Relaxed structures from a DFT study of the 180° domain wall on (10-10) in wurtzite Al0.167Sc0.417Ga0.417N

They can include metastable forms and reference structures, such as a clean host or a free molecule. Learned potentials proposed many of the starting structures, and made any amorphous part.

The alloy with the wall at one place (Al18Ga45N108Sc45), relaxed in r2SCAN+rVV10:
216
Lattice="10.2135 0 0 0 9.9886 0 -0.0278 1.6755 25.9701" pbc="T T T"
N 2.797 8.981 0.847
Al 4.765 2.382 0.9
N 2.843 5.832 0.874
Sc 4.949 5.752 0.9
N 2.801 2.422 0.984
N 7.854 2.41 1.006
N 7.807 5.678 0.968
Al 9.79 5.758 1.03
Ga 4.788 9.105 0.973
Ga 9.861 9.064 1.028
Sc 9.941 2.43 1.09
N 7.885 9.203 1.103
N 5.285 0.804 1.785
N 5.324 3.927 1.795
N 0.177 7.366 1.801
Ga 2.172 7.383 1.767
Ga 7.264 0.818 1.927
Ga 7.301 4.038 1.901
Sc 2.265 4.175 1.942
N 0.247 0.646 2.004
Sc 2.317 0.692 1.957
N 0.167 4.264 2.039
Sc 7.409 7.438 2.018
N 5.344 7.549 1.981
N 2.668 7.265 3.736
N 7.813 0.831 3.845
Sc 4.879 4.102 3.825
N 7.893 4.144 3.833
Ga 4.689 7.385 3.813
Sc 4.911 0.767 3.859
Ga 9.828 0.773 3.853
Al 9.828 4.102 3.861
Sc 10.079 7.353 3.871
N 2.863 0.882 3.964
N 2.811 4.091 3.951
N 8.016 7.293 3.976
N 0.177 2.46 4.73
N 5.495 5.867 4.702
N 5.461 2.448 4.831
Ga 2.168 2.484 4.838
Ga 7.383 2.504 4.795
Al 7.381 5.745 4.808
Sc 2.377 9.064 4.825
N 0.257 9.187 4.78
N 0.211 5.56 4.887
Ga 2.166 5.66 4.857
N 5.173 8.955 4.925
Sc 7.336 8.997 4.882
Sc 4.794 2.452 6.742
N 7.91 2.539 6.676
Ga 9.88 2.494 6.666
N 2.718 2.577 6.728
N 2.774 5.706 6.727
N 7.905 5.734 6.685
Al 9.85 5.664 6.676
Sc 4.848 5.841 6.686
N 7.915 8.977 6.845
Sc 9.986 9.057 6.765
N 2.721 8.947 6.854
Ga 4.716 9.007 6.858
N 0.27 7.204 7.545
N 0.251 4.116 7.564
Al 2.161 4.144 7.635
N 5.256 0.665 7.737
Sc 2.256 0.788 7.721
Sc 7.386 0.783 7.719
N 0.147 0.899 7.738
Ga 7.348 4.126 7.678
N 5.424 4.156 7.66
Ga 2.206 7.29 7.708
Ga 7.314 7.348 7.73
N 5.349 7.473 7.878
N 2.737 4.139 9.482
Sc 9.962 7.354 9.531
Ga 4.76 0.646 9.635
Ga 9.846 0.807 9.64
Sc 9.877 4.039 9.576
Sc 4.863 4.13 9.608
N 7.898 7.291 9.578
N 2.797 7.4 9.611
N 2.818 0.636 9.683
N 7.899 0.857 9.704
N 7.734 4.043 9.674
Al 4.728 7.439 9.676
N 5.364 2.298 10.486
N 0.337 5.703 10.547
Ga 2.273 5.757 10.543
N 0.224 9.142 10.476
Sc 2.271 2.382 10.593
Al 7.272 2.384 10.571
Ga 7.251 5.767 10.585
Ga 2.199 9.039 10.564
N 5.265 9.011 10.583
Sc 7.359 9.053 10.608
N 0.192 2.351 10.662
N 5.291 5.896 10.652
N 7.736 2.292 12.446
N 2.837 5.858 12.445
N 2.873 2.289 12.549
Sc 4.929 2.321 12.503
Ga 9.784 2.374 12.501
Sc 9.94 5.746 12.486
Al 4.75 5.839 12.474
N 7.857 5.841 12.456
Ga 4.709 9.044 12.458
N 2.7 9.09 12.498
Sc 10.014 9.102 12.534
N 7.942 9.113 12.606
N 5.339 7.414 13.312
N 0.201 3.975 13.405
Sc 2.342 4.046 13.437
Ga 7.292 7.473 13.408
N 5.451 10.55 13.447
Sc 7.339 4.097 13.47
N 5.208 4.216 13.454
Ga 2.236 7.441 13.476
Al 7.33 10.674 13.46
Ga 2.172 10.752 13.489
N 0.211 10.855 13.528
N 0.304 7.379 13.57
Sc 4.883 7.493 15.347
N 7.832 7.498 15.326
N 2.815 7.552 15.343
N 7.884 10.828 15.322
Al 9.812 10.762 15.306
Sc 10.005 4.044 15.431
Ga 4.728 4.061 15.398
Ga 9.835 7.456 15.371
N 2.766 10.745 15.353
Sc 4.834 10.767 15.419
N 2.723 3.962 15.473
N 7.935 3.956 15.454
N 0.144 9.153 16.096
Ga 2.141 9.151 16.23
N 0.229 2.232 16.265
Al 7.347 2.402 16.324
N 5.204 5.691 16.298
Ga 7.391 9.171 16.273
Ga 2.21 2.312 16.363
N 5.433 2.528 16.357
Sc 7.378 5.712 16.368
Sc 2.378 5.782 16.382
N 0.215 5.892 16.424
N 5.435 9.137 16.448
Sc 0.124 9.12 18.182
N 7.579 9.133 18.249
N 2.241 9.284 18.195
Sc 0.217 2.388 18.293
N 2.347 2.37 18.338
Ga 5.446 2.395 18.33
N 7.47 2.355 18.259
N 7.252 5.649 18.415
Sc 5.132 5.671 18.371
Ga 0.395 5.752 18.367
Ga 5.491 9.133 18.353
N 2.471 5.578 18.469
N 9.882 4.178 19.129
Ga 7.938 4.023 19.189
Sc 2.694 7.541 19.237
N 4.801 7.551 19.192
Al 2.914 10.762 19.188
N 4.852 10.754 19.233
Al 2.884 3.897 19.311
Sc 7.987 7.369 19.284
N 10.15 7.374 19.323
Ga 7.957 10.75 19.288
N 9.871 10.728 19.308
N 4.767 3.869 19.361
N 2.317 3.869 21.137
N 7.412 3.898 21.068
Sc 0.221 4.042 21.122
N 2.388 10.764 21.064
Ga 5.432 10.781 21.143
Ga 5.445 3.919 21.176
Sc 5.322 7.469 21.173
N 7.382 7.539 21.227
Sc 0.302 10.647 21.211
N 7.411 10.649 21.212
Ga 0.345 7.416 21.262
N 2.346 7.505 21.28
N 4.782 9.227 22.043
Al 2.924 2.313 22.067
Ga 7.938 2.347 22.099
N 9.859 2.352 22.119
N 5.019 5.591 22.128
Sc 2.877 5.67 22.095
Sc 7.796 5.702 22.103
N 9.91 5.789 22.059
Ga 2.861 9.178 22.117
N 4.841 2.362 22.185
Al 7.992 9.036 22.17
N 9.896 8.948 22.276
N 2.354 2.217 23.901
Sc 0.271 2.314 24.05
Al 5.411 2.46 24.027
N 7.332 2.534 23.979
N 2.251 5.828 24.044
N 7.386 8.99 23.968
N 2.352 9.131 24.048
Sc 5.331 9.08 23.984
Ga 5.464 5.625 24.067
Sc 0.185 5.831 24.069
N 7.452 5.717 24.169
Ga 0.331 9.051 24.154
N 4.846 7.275 24.813
Sc 2.752 4.034 24.916
Ga 2.873 7.431 24.902
Al 2.935 10.728 24.921
N 4.868 4.011 24.962
Ga 7.965 4.064 25.014
N 10.021 4.056 25.025
Ga 7.938 7.422 24.969
Sc 7.8 10.755 25.01
N 4.913 10.868 24.98
N 9.916 7.512 25.137
N 9.898 10.632 25.052
